Relaxed structures: amorphous Si94B6 oxynitride with 45% N

A learned potential made each cell by melting and quenching, and DFT then relaxed it at 0 K.

A cell of the glass, with its volume free (B2N28O35Si37), relaxed in r2SCAN+rVV10:
102
Lattice="11.0505 0 0 0 11.0505 0 0 0 11.0505" pbc="T T T"
Si 1.491 9.048 0.021
N 7.948 1.028 0.057
Si 3.307 4.953 0.101
N 4.773 3.943 0.153
N 6.308 7.335 0.418
Si 7.801 8.224 0.362
Si 10.934 0.544 0.728
N 9.14 7.157 0.71
N 0.142 2.163 1.001
N 1.051 10.392 0.981
B 4.904 2.942 1.131
O 2.139 8.106 1.161
O 7.693 9.514 1.347
Si 8.077 0.058 1.48
N 9.585 4.437 1.513
O 2.675 4.883 1.598
O 9.682 0.102 1.761
N 5.092 2.025 2.006
Si 10.477 3.117 2.045
Si 9.803 6.125 1.963
O 0.355 6.394 2.026
Si 5.811 7.098 2.042
O 4.946 5.793 2.447
Si 1.33 7.575 2.518
O 5.017 8.416 2.488
Si 1.485 10.277 2.617
O 7.221 0.602 2.755
Si 3.399 5.542 2.91
O 7.146 6.989 2.915
O 3.019 9.891 2.894
O 1.164 0.718 3.146
Si 5.886 1.352 3.34
N 0.579 8.948 3.311
N 2.723 7.061 3.361
Si 3.716 8.519 3.424
O 9.438 6.347 3.517
N 10.528 2.817 3.741
O 3.351 4.424 4.057
Si 7.948 6.309 4.13
Si 0.214 1.315 4.289
O 7.616 4.773 4.403
N 4.991 0.379 4.601
N 6.139 2.56 4.554
O 9.112 8.994 4.579
B 10.801 3.841 4.664
Si 10.707 9.265 4.745
N 4.145 8.718 5.028
N 10.72 10.971 5.2
Si 6.658 3.927 5.365
O 6.695 9.601 5.417
N 0.099 4.77 5.459
O 7.677 7.098 5.503
Si 5.096 1.714 5.645
O 1.123 1.855 5.559
Si 3.765 4.212 5.613
Si 5.165 10.022 5.584
O 2.082 10.376 5.631
Si 7.966 8.684 5.669
O 5.304 4.753 5.831
O 0.203 8.215 5.907
O 3.792 2.622 5.98
Si 1.009 0.371 6.238
Si 3.051 9.223 6.209
O 2.663 4.974 6.494
O 7.485 3.489 6.736
Si 1.054 4.96 6.806
O 5.931 1.399 6.991
O 8.312 8.952 7.203
N 4.274 10.025 7.152
Si 0.697 7.948 7.471
N 2.371 8.38 7.486
O 1.031 0.466 7.825
Si 7.064 2.293 7.762
N 0.726 6.282 7.914
O 0.765 3.858 8.022
N 10.732 9.184 8.318
N 8.056 1.131 8.55
Si 9.045 8.727 8.592
Si 3.472 9.248 8.56
O 9.3 7.187 9.029
Si 0.573 10.494 8.999
N 6.299 2.785 9.247
Si 0.788 5.018 9.178
N 4.887 8.428 9.32
O 5.758 5.641 9.353
Si 6.143 9.574 9.585
N 2.146 9.801 9.663
Si 9.168 1.329 9.833
N 7.772 9.005 9.804
N 5.579 0 9.852
Si 6.739 1.179 9.879
O 9.545 2.913 9.956
N 10.543 0.301 10.076
Si 6.168 4.229 10.102
O 2.14 4.723 10.06
N 10.52 5.29 10.231
Si 5.211 6.959 10.176
Si 10.164 6.938 10.38
O 0.35 7.964 10.539
O 7.658 4.57 10.75
Si 9.269 4.245 10.813
O 3.828 6.467 10.85

A cell of the glass, with its volume free (B3N29O35Si37), relaxed in r2SCAN+rVV10:
104
Lattice="10.9098 0 0 0 10.9098 0 0 0 10.9098" pbc="T T T"
N 5.483 4.883 0.118
Si 5.139 0.375 0.23
Si 5.186 6.584 0.233
N 2.148 3.106 0.297
O 9.274 1.93 0.489
N 6.621 7.472 0.481
O 3.006 8.961 0.486
N 6.663 1.106 0.587
N 10.589 10.151 0.943
N 8.754 8.246 1.073
Si 10.406 8.474 1.105
Si 0.829 0.299 1.561
N 4.237 0.107 1.675
Si 5.344 4.761 1.834
Si 3.222 9.674 1.937
Si 2.554 3.315 2.014
N 4.793 6.397 1.973
Si 7.606 7.405 2.011
Si 9.55 2.217 2.055
O 4.002 3.972 2.229
Si 6.783 1.15 2.275
O 0.122 1.571 2.32
O 0.144 7.552 2.278
O 9.433 3.799 2.414
O 1.826 10.305 2.503
O 6.744 4.493 2.702
O 2.77 1.901 2.772
O 5.553 2.085 2.801
N 8.68 6.306 2.927
O 6.427 10.606 2.901
Si 4.206 1.194 3.021
N 8.256 1.569 2.958
O 1.482 4.057 2.972
O 3.839 8.668 3.041
Si 8.309 4.669 3.263
Si 4.907 7.454 3.296
N 6.575 8.018 3.297
Si 10.234 6.857 3.51
Si 6.868 9.533 4.017
O 0.145 5.694 4.29
N 8.454 10.144 4.378
Si 1.263 4.541 4.52
O 4.299 0.715 4.562
Si 8.26 0.936 4.559
O 10.144 8.013 4.626
N 8.693 4.244 4.931
N 4.563 6.824 4.908
O 2.65 5.181 5.04
O 6.846 1.317 5.339
O 9.537 1.622 5.265
Si 9.362 9.156 5.413
N 5.987 9.748 5.503
B 3.499 6.033 5.611
Si 5.454 0.477 5.708
Si 9.877 3.125 5.701
N 0.726 3.422 5.783
B 8.524 4.796 6.271
O 8.253 8.428 6.331
O 10.285 10.055 6.315
Si 4.981 7.272 6.512
N 1.986 10.6 6.584
O 8.088 5.975 6.773
Si 6.878 9.108 6.87
N 3.696 6.326 7.054
N 4.697 0.771 7.246
N 9.241 3.825 7.163
Si 0.48 10.75 7.222
O 0.101 1.453 7.412
Si 1.227 2.599 7.443
Si 3.159 0.039 7.631
N 5.939 7.954 7.586
O 7.338 10.345 7.799
N 2.637 1.895 8.371
Si 10.204 4.431 8.355
Si 8.214 6.388 8.388
Si 4.563 2.048 8.477
N 5.487 3.369 8.459
O 1.626 6.936 8.595
N 0.727 3.701 8.727
Si 3.169 6.357 8.686
O 0.127 10.224 8.749
O 3.252 9.757 8.801
N 9.895 5.976 8.854
O 7.055 5.528 9.046
B 7.785 10.734 9.007
O 8.085 1.153 9.138
O 8.221 7.832 9.087
O 3.027 4.867 9.319
Si 6.286 4.211 9.639
Si 0.385 6.778 9.652
N 4.17 7.241 9.835
Si 3.934 8.945 10.034
N 4.246 1.362 10.09
Si 1.708 4.309 10.078
O 7.883 9.978 10.14
Si 2.564 1.655 10.236
O 7.58 3.429 10.289
Si 0.467 10.001 10.291
O 5.269 9.803 10.426
N 0.221 8.232 10.463
Si 7.886 1.884 10.563
Si 7.8 8.41 10.555
O 0.85 5.553 10.68
N 1.514 0.456 10.829

A cell of the glass, with its volume free (B2N28O33Si36), relaxed in r2SCAN+rVV10:
99
Lattice="10.5752 0 0 0 10.5752 0 0 0 10.5752" pbc="T T T"
Si 5.233 4.184 0.229
N 1.444 5.73 0.301
Si 8.765 0.426 0.391
N 8.828 6.655 0.604
O 6.511 8.31 0.557
O 7.192 0.544 0.733
Si 8.101 8.23 0.839
Si 0.026 6.653 0.908
Si 4.961 8.054 0.966
N 0.492 8.4 0.993
Si 6.205 1.737 1.154
Si 4.001 0.14 1.408
O 2.585 0.902 1.632
O 1.727 3.407 1.648
N 9.922 0.495 1.78
O 5.068 4.265 1.842
O 4.166 9.179 1.833
O 7.205 2.795 1.897
Si 1.654 5.024 1.873
O 5.033 6.812 1.936
Si 10.268 9.379 2.221
N 5.14 1.056 2.286
N 0.101 5.672 2.337
N 8.627 8.757 2.373
Si 2.233 2.191 2.588
O 9.891 3.142 2.584
Si 4.572 5.519 2.739
O 2.931 5.522 2.788
Si 10.114 1.629 3.091
B 7.017 3.374 3.14
Si 9.616 4.615 3.22
O 3.467 2.901 3.378
N 7.887 4.52 3.497
Si 4.711 1.893 3.714
N 1.129 1.568 3.772
N 0.034 9.044 3.885
O 6.033 2.855 3.993
O 5.542 5.568 4.046
Si 8.821 8.484 4.03
O 9.013 1.518 4.294
O 8.27 6.961 4.343
Si 7.158 5.72 4.498
O 2.92 9.005 4.648
N 3.677 0.83 4.671
O 10.307 4.871 4.675
Si 1.312 8.937 5.086
B 3.815 10.012 5.104
Si 2.033 1.219 5.23
N 8.158 9.562 5.151
Si 8.353 0.689 5.467
O 5.921 7.394 5.549
Si 0.471 5.846 5.738
O 0.879 7.459 5.673
O 6.854 1.231 5.866
O 1.944 5.206 5.904
N 4.815 9.836 6.098
N 7.074 5.286 6.198
N 1.528 10.383 6.22
O 2.037 2.468 6.259
O 4.394 5.024 6.634
Si 5.597 6.1 6.619
Si 5.674 8.515 6.717
Si 5.941 0.345 6.882
Si 8.363 9.423 6.876
N 9.152 0.375 6.979
N 9.968 5.66 7.04
Si 2.874 5.189 7.203
Si 8.342 4.995 7.288
O 9.285 8.221 7.273
N 6.808 9.53 7.51
N 5.147 7.311 7.794
Si 1.844 2.561 7.896
O 8.37 3.476 7.861
Si 2.056 10.31 7.952
O 5.407 1.263 8.075
Si 9.575 6.903 8.126
O 3.074 9.096 8.223
N 0.206 2.371 8.256
Si 10.039 0.8 8.366
N 2.387 4.051 8.399
N 2.662 6.45 8.358
N 2.796 1.247 8.525
N 8.149 6.108 8.625
Si 3.748 7.685 8.678
N 0.575 10.123 8.886
Si 9.381 3.001 9.085
Si 4.38 1.371 9.328
O 0.038 7.437 9.256
N 9.038 1.429 9.649
Si 2.491 5.294 9.617
Si 10.546 8.936 9.977
O 9.235 4.18 10.201
Si 8.142 5.446 10.184
O 4.054 7.79 10.248
O 3.961 4.987 10.258
N 8.917 9.382 10.347
O 4.367 0.116 10.382
N 5.24 2.509 10.42
O 6.632 4.929 10.45

A cell of the glass, with its volume free (B2N28O35Si37), relaxed in r2SCAN+rVV10:
102
Lattice="11.0288 0 0 0 11.0288 0 0 0 11.0288" pbc="T T T"
O 7.334 9.93 0.09
O 1.087 1.668 0.209
O 3.669 2.621 0.294
Si 6.231 4.66 0.406
N 0.542 8.804 0.495
Si 3.959 6.416 0.598
Si 1.153 7.151 0.639
O 4.817 10.472 0.708
N 7.146 3.2 0.755
O 4.676 7.874 0.78
Si 10.018 8.074 0.795
Si 8.667 10.53 0.825
Si 2.306 2.286 1.083
O 9.766 2.526 1.084
N 5.005 5.27 1.396
O 10.742 6.679 1.356
N 2.431 6.34 1.452
Si 8.293 2.337 1.724
O 1.822 3.707 1.673
Si 4.725 9.209 1.719
O 9.228 9.233 1.652
N 8.037 0.625 1.922
O 2.787 1.241 2.245
O 3.319 9.201 2.502
Si 2.097 5.032 2.559
O 7.882 6.927 2.631
N 6.172 9.386 2.734
Si 5.021 5.414 3.116
Si 7.073 10.865 3.137
O 8.372 3.006 3.164
Si 6.689 7.872 3.366
O 0.769 5.114 3.49
O 5.326 6.983 3.469
O 6.146 1.077 3.554
N 3.457 4.921 3.649
O 6.319 4.625 3.729
Si 3.082 1.445 3.824
O 0.993 9.355 3.842
Si 2.635 9.418 3.937
Si 8.762 6.857 4.061
Si 7.756 4.038 4.203
O 2 2.606 4.294
N 10.408 7.228 4.404
N 4.376 2.465 4.501
N 8.995 5.188 4.5
O 7.921 10.548 4.481
Si 10.741 5.552 4.615
N 3.244 10.916 4.556
Si 3.208 3.664 4.815
N 7.67 7.935 4.786
O 3.083 8.181 4.947
Si 5.844 1.807 4.968
Si 0.067 8.668 5.028
N 7.209 2.873 5.481
Si 8.141 9.364 5.584
N 9.82 9.423 5.953
Si 3.979 0.049 6.12
O 5.513 0.667 6.091
O 0.353 5.223 6.056
B 8.226 2.786 6.38
N 2.976 4.033 6.42
N 1.116 8.857 6.441
Si 2.761 8.395 6.544
O 7.059 9.443 6.786
O 3.043 1.111 6.859
Si 1.396 4.434 6.995
N 3.876 9.625 6.997
N 9.286 2.945 7.146
N 1.047 2.798 7.34
Si 10.937 9.763 7.264
Si 2.78 2.561 7.493
O 3.068 7.228 7.655
N 10.567 0.377 7.842
Si 10.678 2.064 7.862
O 1.66 5.185 8.395
Si 7.074 9.167 8.377
O 7.358 7.625 8.749
Si 3.945 9.66 8.692
Si 8.99 3.713 8.825
O 8.259 10.202 8.794
N 3.581 2.754 8.864
N 10.799 9.212 8.895
O 7.598 2.836 9.047
N 8.945 5.315 8.965
Si 2.557 6.375 8.989
N 5.576 9.716 9.154
Si 9.782 10.568 9.187
N 10.246 2.66 9.433
N 2.597 9.683 9.541
Si 8.153 6.535 9.73
Si 1.152 8.898 9.902
O 3.815 6.029 10.026
N 1.518 7.201 9.993
B 4.033 3.014 10.07
O 6.082 1.092 10.235
O 5.421 3.728 10.189
Si 6.633 2.563 10.264
Si 5.951 10.562 10.595
N 9.75 0.25 10.734
O 6.988 5.883 10.744
O 9.014 7.578 10.668
Si 10.536 1.821 10.881

A cell of the glass, with its volume free (B3N29O35Si37), relaxed in r2SCAN+rVV10:
104
Lattice="10.763 0 0 0 10.763 0 0 0 10.763" pbc="T T T"
O 4.463 4.603 0.182
O 8.718 0.668 0.439
O 4.895 2.016 0.448
O 9.654 9.08 0.745
Si 0.95 2.611 0.795
O 9.128 3.381 0.889
Si 8.453 4.957 0.858
N 9.28 6.497 0.874
Si 4.692 0.483 0.96
O 2.473 3.115 0.964
Si 4.089 3.316 1.038
Si 9.91 10.663 1.287
N 0.65 1.001 1.372
O 3.318 0.484 1.774
O 5.907 10.632 1.828
O 5.617 8.082 2.205
O 0.756 6.163 2.301
O 3.616 6.162 2.293
O 0.318 3.427 2.37
Si 9.307 3.324 2.541
Si 1.985 0.814 2.565
O 4.489 3.56 2.563
N 8.739 4.959 2.626
Si 9.913 6.32 2.561
O 6.383 5.748 2.873
Si 5.063 6.69 2.86
O 9.688 10.513 2.884
Si 5.713 9.52 2.997
Si 2.192 6.249 3.131
N 2.405 2.189 3.534
N 1.566 10.289 3.544
N 8.727 2.436 3.734
O 2.144 7.759 3.658
O 4.227 9.645 3.655
Si 1.315 3.442 3.81
Si 4.094 2.663 3.87
Si 7.711 5.722 3.985
N 9.315 6.712 4.135
Si 2.748 9.184 4.111
O 6.907 9.536 4.126
Si 10.724 10.341 4.124
N 5.28 1.581 4.159
N 2.059 4.933 4.229
O 4.569 7.044 4.383
O 10.528 8.925 4.783
B 8.289 3.097 4.883
O 0.347 3.163 5.044
O 7.076 6.916 4.977
N 7.48 4.348 5.051
O 3.913 3.682 5.187
O 10.555 0.621 5.328
B 2.917 4.586 5.431
Si 9.827 7.69 5.504
Si 5.632 7.127 5.596
Si 5.6 1.246 5.696
N 2.888 9.072 5.79
Si 7.135 9.468 5.779
Si 10.406 2.066 6.011
N 8.782 2.551 6.21
N 7.024 0.359 6.283
N 5.652 8.69 6.329
N 0.529 7.12 6.365
O 4.397 0.482 6.472
Si 6.511 4.428 6.468
N 5.338 5.731 6.502
N 8.509 8.524 6.516
O 6.178 2.646 6.679
Si 4.243 9.646 6.682
N 2.702 5.089 6.772
Si 1.762 8.283 6.752
Si 7.633 1.725 7.105
O 0.146 4.637 7.321
Si 1.194 5.849 7.347
O 0.961 9.482 7.517
N 0.335 2.117 7.57
Si 4.005 5.979 7.56
N 2.834 7.302 7.814
N 7.16 4.638 8.014
O 3.933 9.537 8.246
Si 8.415 8.486 8.267
Si 10.759 3.55 8.5
N 7.937 1.897 8.823
O 7.976 10.007 8.835
Si 0.867 1.326 8.971
O 1.072 6.14 9.034
Si 0.363 9.37 9.033
N 4.948 5.981 9.05
N 9.926 8.191 9.071
O 2.334 0.675 9.195
Si 7.912 3.651 9.193
O 9.443 4.116 9.215
Si 6.705 5.863 9.204
N 10.453 0.148 9.366
N 7.65 7.346 9.391
Si 2.2 7.26 9.452
Si 3.109 10.036 9.513
Si 8.73 0.507 9.565
N 0.716 2.791 9.895
N 1.815 8.887 9.903
B 4.173 5.707 10.24
N 7.256 4.729 10.457
O 3.133 6.542 10.549
Si 9.128 7.775 10.537
O 4.337 10.225 10.532

A cell of the glass, with its volume free (B2N28O35Si37), relaxed in r2SCAN+rVV10:
102
Lattice="10.6409 0 0 0 10.6409 0 0 0 10.6409" pbc="T T T"
O 1.37 0.454 0.023
N 5.348 3.989 0.29
N 6.141 6.786 0.324
O 5.898 1.571 0.376
N 1.276 6.729 0.417
Si 8.695 1.986 0.586
O 10.288 2.229 0.639
Si 7.906 7.07 0.624
Si 0.612 3.516 0.785
N 7.89 8.685 0.798
Si 5.153 0.201 0.952
Si 5.157 5.589 1.009
O 3.645 0.669 1.187
N 3.551 6.15 1.2
Si 2.123 1.143 1.302
N 7.995 3.421 1.277
O 8.315 0.69 1.412
N 2.004 2.868 1.648
Si 6.317 3.42 1.622
O 10.454 4.65 1.635
O 10.214 9.553 1.706
Si 8.586 9.776 1.76
O 8.259 6.153 1.935
Si 2.156 6.894 1.961
O 2.128 8.547 2.012
Si 8.886 4.679 2.069
O 5.97 5.043 2.393
O 5.68 10.403 2.39
Si 0.885 9.417 2.57
N 1.56 0.333 2.76
N 5.832 2.806 3.079
Si 2.581 3.324 3.33
N 8.085 9.974 3.505
O 8.97 4.494 3.651
N 3.701 4.6 3.725
N 1.903 6.575 3.673
Si 6.384 9.867 3.739
O 6.076 8.264 3.868
Si 2.563 0.543 4.045
N 9.663 1.807 3.963
N 3.456 1.93 3.977
Si 5.429 4.398 4.01
O 0.425 8.821 4.02
O 1.211 3.497 4.212
Si 9.027 0.401 4.399
Si 5.226 1.975 4.384
Si 3.208 5.97 4.653
O 5.644 5.877 4.833
Si 0.888 7.469 4.798
N 5.645 0.37 4.923
Si 10.559 2.816 4.967
Si 9.219 5.364 4.99
O 8.032 6.435 4.961
Si 6.643 7.215 5.002
O 10.426 6.411 5.186
O 3.794 7.469 5.159
N 2.971 10.139 5.224
N 5.608 3.277 5.44
N 9.663 4 5.934
N 9.309 10.452 5.955
Si 4.372 0.114 6.083
O 2.823 5.384 6.129
Si 3.116 8.617 6.083
O 0.54 1.809 6.168
N 7.01 8.384 6.261
N 1.509 8.026 6.387
O 4.039 1.514 6.837
B 8.627 3.475 6.771
Si 8.368 9.324 6.838
Si 9.975 1.071 6.968
O 7.531 4.308 7.016
N 4.43 9.349 7.036
Si 6.039 3.638 7.06
N 8.637 2.107 7.217
Si 3.315 4.802 7.538
O 9.53 8.396 7.488
Si 6.058 9.059 7.522
O 4.926 4.685 7.638
Si 0.437 7.992 7.791
N 7.232 10.347 7.818
N 2.301 3.424 7.924
Si 3.042 1.915 8.083
O 2.224 0.548 8.214
Si 7.511 1.382 8.317
O 10.364 0.491 8.436
N 6.159 2.463 8.364
O 0.333 6.552 8.505
O 6.108 7.993 8.704
O 1.069 8.987 8.936
B 1.806 4.306 9.017
N 2.73 5.451 9
Si 1.075 10.583 9.155
O 3.824 2.088 9.508
O 8.229 1.626 9.739
O 3.778 7.767 9.785
Si 5.298 2.649 9.857
N 0.67 4.316 9.905
Si 0.051 6.025 10.041
Si 5.361 8.069 10.124
O 9.108 6.356 10.281
Si 2.823 6.555 10.27
O 5.281 9.641 10.554
